Relaxed structures: P-3m1 MgCl2(0001) on Fm-3m HfO2(111)

1 cell of MgCl2(0001) on 1 of HfO2(111), with [2-1-10] along [10-1]; the film is strained by −1.5% and −1.5% in the plane and +2.3% along its normal. The learned potential PET-MAD placed the film on the substrate, for up to three pairs of terminations. DFT then relaxed up to 6 Å on each side of the interface, with the rest of the substrate held and the rest of the film rigid, and the same atoms of each slab alone.

The interface (8 Cl, 7 Hf, 4 Mg and 14 O atoms), relaxed in r2SCAN+rVV10:
33
Lattice="3.5624 0 0 -1.7812 3.0851 0 0 0 56" pbc="T T F"
O 0.002 2.056 6.904
Hf 1.778 3.079 7.702
O 1.782 1.027 8.435
O 1.781 3.083 9.836
Hf 1.775 1.026 10.578
O 0 2.055 11.306
O 1.781 1.028 12.774
Hf 0 2.057 13.501
O 0 0 14.228
O 0 2.057 15.682
Hf 0 0 16.409
O 1.781 1.028 17.137
O 0 0 18.591
Hf 1.781 1.028 19.318
O 0 2.057 20.045
O 1.782 1.028 21.517
Hf 0 2.056 22.246
O -1.78 3.084 22.987
O 0.002 2.055 24.388
Hf -1.779 3.083 25.12
O 1.783 1.027 25.904
Cl -1.759 3.07 28.564
Mg 1.805 1.013 29.941
Cl 0.025 2.04 31.334
Cl 1.882 0.968 34.459
Mg 0.1 1.996 35.851
Cl -1.681 3.025 37.242
Cl 1.882 0.968 40.44
Mg 0.1 1.996 41.831
Cl -1.681 3.025 43.222
Cl 1.885 0.967 46.311
Mg 0.102 1.994 47.692
Cl -1.676 3.023 49.088

The strained slab of P-3m1 MgCl2(0001) alone (8 Cl and 4 Mg atoms), relaxed in r2SCAN+rVV10:
12
Lattice="3.5624 0 0 -1.7812 3.0851 0 0 0 33.6" pbc="T T F"
Cl -1.691 3.026 6.531
Mg 1.871 0.971 7.926
Cl 0.092 1.997 9.31
Cl 1.897 0.959 12.44
Mg 0.116 1.987 13.831
Cl -1.665 3.016 15.223
Cl 1.897 0.959 18.42
Mg 0.116 1.987 19.812
Cl -1.665 3.016 21.203
Cl 1.901 0.958 24.291
Mg 0.118 1.985 25.672
Cl -1.66 3.014 27.069
